Relaxed surfaces of Ag2SnTe2Se (Cmc21)

Miller indices refer to the conventional cell with roughly a = 13.7 Å, b = 7.8 Å, c = 7.4 Å. A slab's termination, or an adsorbate's site, needn't be the most stable one. Unless it was free, the lattice is the bulk crystal's, which may come from another functional.

A (100) slab with CO added as an adsorbate (8 Ag, 1 C, 1 O, 4 Se, 4 Sn and 8 Te atoms), relaxed in r2SCAN+rVV10 with the first 16 atoms held:
26
Lattice="7.2461 0 0 0 7.6291 0 0 0 25.6462" pbc="T T F"
Te 0.883 1.467 5.889
Te 4.506 6.162 5.889
Ag 3.342 0.806 6.847
Ag 6.965 6.823 6.847
Sn 0.128 2.586 8.229
Se 4.7 2.598 8.237
Se 1.077 5.031 8.237
Sn 3.751 5.043 8.229
Ag 3.663 1.26 10.264
Ag 0.04 6.369 10.264
Te 0.933 1.339 10.51
Te 4.556 6.29 10.51
Te 4.556 2.476 12.636
Te 0.933 5.154 12.636
Ag 0.04 2.555 12.882
Ag 3.663 5.074 12.882
Se 1.079 1.223 14.901
Sn 3.76 1.223 14.917
Sn 0.134 6.396 14.92
Se 4.702 6.405 14.927
Ag 3.327 4.647 16.369
Ag 0.015 2.682 16.952
Te 4.509 2.357 17.263
Te 0.859 5.318 17.296
C 0.903 1.674 18.72
O 1.056 1.505 19.826

A (100) slab (8 Ag, 4 Se, 4 Sn and 8 Te atoms), relaxed in r2SCAN+rVV10 with the first 16 atoms held:
24
Lattice="7.2461 0 0 0 7.6291 0 0 0 25.6462" pbc="T T F"
Te 0.883 1.467 5.889
Te 4.506 6.162 5.889
Ag 3.342 0.806 6.847
Ag 6.965 6.823 6.847
Sn 0.128 2.586 8.229
Se 4.7 2.598 8.237
Se 1.077 5.031 8.237
Sn 3.751 5.043 8.229
Ag 3.663 1.26 10.264
Ag 0.04 6.369 10.264
Te 0.933 1.339 10.51
Te 4.556 6.29 10.51
Te 4.556 2.476 12.636
Te 0.933 5.154 12.636
Ag 0.04 2.555 12.882
Ag 3.663 5.074 12.882
Se 1.083 1.216 14.908
Sn 3.757 1.222 14.915
Sn 0.131 6.402 14.917
Se 4.702 6.405 14.916
Ag 6.972 3.003 16.302
Ag 3.344 4.621 16.324
Te 4.511 2.338 17.257
Te 0.879 5.284 17.261
